Relaxed structures: Pnma PtSi(100) on I4/mmm MoSi2(101)

6 cells of PtSi(100) on 9 of MoSi2(101), with [010] along [1-2-1]; the film is strained by −1.8% and −3.5% in the plane and +3.0% along its normal. The learned potential PET-MAD placed the film on the substrate, for up to three pairs of terminations. DFT then relaxed up to 6 Å on each side of the interface, with the rest of the substrate held and the rest of the film rigid, and the same atoms of each slab alone.

The interface (36 Mo, 60 Pt and 132 Si atoms), relaxed in r2SCAN+rVV10:
228
Lattice="6.3958 8.4462 0 -11.1927 4.2231 0 0 0 38.4" pbc="T T F"
Si -7.994 3.076 6.552
Si -4.796 3.076 6.552
Si -1.599 3.076 6.552
Si 1.599 3.076 6.552
Si -6.395 7.3 6.552
Si -3.197 7.3 6.552
Si 0 7.3 6.552
Si 3.198 7.3 6.552
Si -4.796 11.523 6.552
Mo -1.597 0.642 7.449
Mo -9.592 4.865 7.449
Mo -6.394 4.865 7.449
Mo -3.196 4.865 7.449
Mo 0.002 4.865 7.449
Mo 3.2 4.865 7.449
Mo -4.795 9.088 7.449
Mo -1.597 9.088 7.449
Mo 1.6 9.088 7.449
Si -3.196 2.41 8.355
Si 0.002 2.41 8.355
Si -7.993 6.633 8.355
Si -4.795 6.633 8.355
Si -1.597 6.634 8.355
Si 1.601 6.634 8.355
Si 4.798 6.634 8.355
Si -3.196 10.857 8.355
Si 0.002 10.857 8.355
Si 0 0.005 9.328
Si -7.994 4.228 9.328
Si -4.796 4.228 9.328
Si -1.599 4.228 9.328
Si 1.599 4.228 9.328
Si -6.396 8.451 9.328
Si -3.198 8.451 9.328
Si 0 8.451 9.328
Si 3.198 8.451 9.328
Mo -1.599 1.795 10.349
Mo -9.594 6.018 10.349
Mo -6.396 6.018 10.349
Mo -3.198 6.018 10.349
Mo 0 6.018 10.349
Mo 3.198 6.018 10.349
Mo -4.797 10.241 10.349
Mo -1.599 10.241 10.349
Mo 1.599 10.241 10.349
Si -6.396 3.598 11.32
Si -3.198 3.598 11.32
Si 0 3.598 11.32
Si -7.995 7.821 11.32
Si -4.797 7.821 11.32
Si -1.599 7.821 11.32
Si 1.599 7.821 11.32
Si 4.797 7.821 11.32
Si -3.198 12.044 11.32
Si -3.2 1.208 12.302
Si 0.005 1.193 12.3
Si -7.995 5.421 12.299
Si -4.802 5.42 12.283
Si -1.596 5.426 12.285
Si 1.606 5.428 12.275
Si 0.008 9.65 12.295
Si -6.392 9.655 12.296
Si -3.2 9.651 12.285
Mo -3.196 7.219 13.248
Mo -4.808 2.998 13.291
Mo -1.589 2.984 13.266
Mo 1.609 2.986 13.28
Mo -6.402 7.228 13.3
Mo 0.013 7.235 13.283
Mo 3.206 7.236 13.305
Mo -1.597 11.448 13.305
Mo -4.8 11.45 13.316
Si -3.204 4.795 14.249
Si 0.034 4.809 14.233
Si 3.181 4.795 14.248
Si -9.59 4.779 14.344
Si -6.406 4.804 14.312
Si -4.79 9.013 14.279
Si -1.611 8.997 14.255
Si 1.602 9.039 14.332
Si 4.779 9.027 14.315
Si 0.02 2.405 15.199
Si -4.76 6.608 15.19
Si -1.62 6.613 15.224
Si 1.652 6.637 15.223
Si -3.138 10.808 15.237
Si -3.183 2.404 15.273
Si -8.001 6.595 15.286
Si 4.746 6.658 15.283
Si -0.045 10.862 15.252
Mo -1.571 4.206 16.07
Mo 1.638 4.193 16.129
Mo -3.181 8.373 16.132
Mo -4.782 4.195 16.159
Mo -6.416 8.403 16.222
Mo -8.008 4.197 16.305
Mo 0.002 8.383 16.259
Mo 3.182 8.499 16.319
Mo -4.783 12.581 16.301
Si 0.055 5.835 16.919
Si -4.763 10.03 16.927
Si -3.158 5.908 17.12
Si -9.701 6.031 17.134
Si -6.195 5.95 17.079
Si 1.452 10.31 17.063
Si -1.387 1.835 17.151
Si 3.208 5.983 17.158
Si -1.584 10.046 17.217
Si -3.737 11.603 18.336
Si 0.87 7.551 18.375
Si -1.388 4.57 18.495
Si -5.525 8.035 18.48
Si -7.888 5.261 18.64
Si -3.217 1.415 18.654
Pt -3.54 9.151 19.016
Pt 0.826 5.285 19.199
Pt 2.974 7.647 19.234
Pt -7.989 3.038 19.257
Pt -5.023 2.959 19.315
Pt 3.76 5.044 19.316
Pt -0.772 8.865 19.36
Pt -1.292 2.455 19.538
Pt 1.593 2.497 19.452
Pt -5.743 5.903 19.494
Pt -2.978 6.117 19.521
Pt 5.709 8.195 19.624
Si -0.842 6.672 20.349
Si -5.426 10.148 20.294
Si -3.066 3.871 20.432
Si 1.342 9.287 20.438
Si -9.736 4.567 20.508
Si -7.498 7.245 20.486
Si -6.297 4.065 21.153
Si 2.518 6.225 21.222
Si -2.051 9.818 21.229
Si 0.342 3.504 21.254
Si -4.223 6.998 21.364
Si -1.817 0.693 21.451
Pt -4.165 9.222 22.14
Pt -8.374 3.572 22.238
Pt 0.387 5.679 22.195
Pt -4.542 2.796 22.305
Pt -1.742 2.92 22.335
Pt -9.098 6.333 22.347
Pt -6.298 6.296 22.341
Pt -0.304 8.423 22.324
Pt 2.502 8.457 22.332
Pt -6.958 9.103 22.325
Pt -2.443 5.647 22.369
Pt -4.797 11.973 22.418
Si 0.012 1.507 23.34
Si 2.125 4.317 23.308
Si -4.514 4.959 23.339
Si 4.274 7.067 23.315
Si -2.423 7.866 23.286
Si -0.253 10.625 23.296
Si -3.331 1.819 24.183
Si -1.199 4.635 24.183
Si -7.861 5.339 24.183
Si 0.933 7.45 24.183
Si -5.729 8.154 24.183
Si -3.597 10.969 24.183
Pt -1.225 2.434 25.149
Pt -7.888 3.138 25.149
Pt 0.907 5.249 25.149
Pt -5.756 5.953 25.149
Pt 3.039 8.065 25.149
Pt -3.624 8.768 25.149
Pt 1.588 2.513 25.229
Pt -5.074 3.216 25.229
Pt 3.72 5.328 25.229
Pt -2.942 6.032 25.229
Pt 5.852 8.143 25.229
Pt -0.81 8.847 25.229
Si -2.97 3.832 26.195
Si -9.632 4.536 26.195
Si -0.838 6.647 26.195
Si -7.5 7.351 26.195
Si 1.294 9.463 26.195
Si -5.368 10.167 26.195
Si 0.403 3.464 27.104
Si -6.259 4.168 27.104
Si 2.535 6.279 27.104
Si -4.127 6.983 27.104
Si 4.667 9.094 27.104
Si -1.995 9.798 27.104
Pt -1.704 2.859 28.003
Pt -8.366 3.563 28.003
Pt 0.428 5.675 28.003
Pt -6.234 6.379 28.003
Pt 2.56 8.49 28.003
Pt -4.102 9.194 28.003
Pt -4.518 2.778 28.099
Pt -2.386 5.594 28.099
Pt -9.048 6.297 28.099
Pt -0.254 8.409 28.099
Pt -6.916 9.113 28.099
Pt -4.784 11.928 28.099
Si 0.029 1.471 29.136
Si 2.161 4.287 29.136
Si -4.502 4.99 29.136
Si 4.293 7.102 29.136
Si -2.37 7.806 29.136
Si -0.238 10.621 29.136
Si -3.334 1.839 30.019
Si -1.202 4.654 30.019
Si -7.865 5.358 30.019
Si 0.93 7.47 30.019
Si -5.733 8.173 30.019
Si -3.601 10.989 30.019
Pt -1.276 2.486 30.902
Pt -7.938 3.19 30.902
Pt 0.856 5.301 30.902
Pt -5.806 6.005 30.902
Pt 2.988 8.117 30.902
Pt -3.674 8.821 30.902
Pt 1.59 2.501 31.008
Pt -5.072 3.205 31.008
Pt 3.722 5.316 31.008
Pt -2.94 6.02 31.008
Pt 5.854 8.132 31.008
Pt -0.808 8.835 31.008
Si -2.982 3.83 31.877
Si -9.644 4.534 31.877
Si -0.85 6.646 31.877
Si -7.512 7.349 31.877
Si 1.282 9.461 31.877
Si -5.38 10.165 31.877

The strained slab of Pnma PtSi(100) alone (60 Pt and 60 Si atoms), relaxed in r2SCAN+rVV10:
120
Lattice="6.3958 8.4462 0 -11.1927 4.2231 0 0 0 26.88" pbc="T T F"
Si -3.248 1.882 6.774
Si -1.112 4.684 6.768
Si -7.761 5.364 6.804
Si 1.033 7.475 6.804
Si -5.646 8.217 6.774
Si -3.511 11.018 6.768
Pt -1.119 2.476 7.578
Pt -7.786 3.15 7.617
Pt 1.008 5.261 7.617
Pt -5.645 6.014 7.606
Pt 3.149 8.126 7.606
Pt -3.518 8.811 7.578
Pt 1.738 2.436 7.887
Pt -4.919 3.179 7.886
Pt 3.875 5.291 7.886
Pt -2.793 5.966 7.879
Pt 6.002 8.078 7.879
Pt -0.66 8.771 7.886
Si -2.823 3.784 8.681
Si -9.508 4.481 8.69
Si -0.713 6.593 8.69
Si -7.379 7.327 8.68
Si 1.416 9.438 8.68
Si -5.221 10.119 8.681
Si -1.787 0.698 9.533
Si 0.346 3.511 9.536
Si -6.319 4.223 9.541
Si 2.475 6.334 9.541
Si -4.185 7.033 9.533
Si -2.053 9.846 9.536
Pt -1.76 2.884 10.626
Pt -8.423 3.598 10.634
Pt 0.371 5.709 10.634
Pt -6.295 6.413 10.624
Pt 2.499 8.524 10.624
Pt -4.158 9.219 10.626
Pt -4.587 2.816 10.734
Pt -2.453 5.626 10.734
Pt -9.12 6.34 10.741
Pt -0.326 8.451 10.741
Pt -6.986 9.15 10.734
Pt -4.852 11.961 10.734
Si -0.024 1.496 11.614
Si 2.109 4.319 11.614
Si -4.556 5.023 11.611
Si 4.238 7.135 11.611
Si -2.422 7.831 11.614
Si -0.29 10.654 11.614
Si -3.316 1.836 12.519
Si -1.184 4.651 12.519
Si -7.846 5.355 12.519
Si 0.948 7.467 12.519
Si -5.714 8.171 12.519
Si -3.582 10.986 12.519
Pt -1.21 2.45 13.485
Pt -7.872 3.154 13.485
Pt 0.922 5.266 13.485
Pt -5.741 5.97 13.485
Pt 3.054 8.081 13.485
Pt -3.609 8.785 13.485
Pt 1.603 2.529 13.565
Pt -5.059 3.233 13.565
Pt 3.735 5.345 13.565
Pt -2.927 6.048 13.565
Pt 5.867 8.16 13.565
Pt -0.795 8.864 13.565
Si -2.955 3.849 14.531
Si -9.617 4.553 14.531
Si -0.823 6.664 14.531
Si -7.485 7.368 14.531
Si 1.309 9.479 14.531
Si -5.353 10.183 14.531
Si -1.714 0.665 15.44
Si 0.418 3.48 15.44
Si -6.244 4.184 15.44
Si 2.55 6.296 15.44
Si -4.112 7 15.44
Si -1.98 9.815 15.44
Pt -1.689 2.876 16.339
Pt -8.351 3.58 16.339
Pt 0.443 5.691 16.339
Pt -6.219 6.395 16.339
Pt 2.575 8.507 16.339
Pt -4.087 9.211 16.339
Pt -4.503 2.795 16.435
Pt -2.371 5.61 16.435
Pt -9.033 6.314 16.435
Pt -0.239 8.426 16.435
Pt -6.901 9.129 16.435
Pt -4.769 11.945 16.435
Si 0.044 1.488 17.472
Si 2.176 4.303 17.472
Si -4.487 5.007 17.472
Si 4.308 7.119 17.472
Si -2.355 7.823 17.472
Si -0.223 10.638 17.472
Si -3.319 1.855 18.356
Si -1.187 4.671 18.356
Si -7.85 5.375 18.356
Si 0.945 7.486 18.356
Si -5.718 8.19 18.356
Si -3.586 11.005 18.356
Pt -1.261 2.503 19.238
Pt -7.923 3.206 19.238
Pt 0.871 5.318 19.238
Pt -5.791 6.022 19.238
Pt 3.003 8.133 19.238
Pt -3.659 8.837 19.238
Pt 1.605 2.517 19.344
Pt -5.057 3.221 19.344
Pt 3.737 5.333 19.344
Pt -2.925 6.037 19.344
Pt 5.869 8.148 19.344
Pt -0.793 8.852 19.344
Si -2.967 3.847 20.214
Si -9.629 4.551 20.214
Si -0.835 6.662 20.214
Si -7.497 7.366 20.214
Si 1.297 9.478 20.214
Si -5.365 10.181 20.214
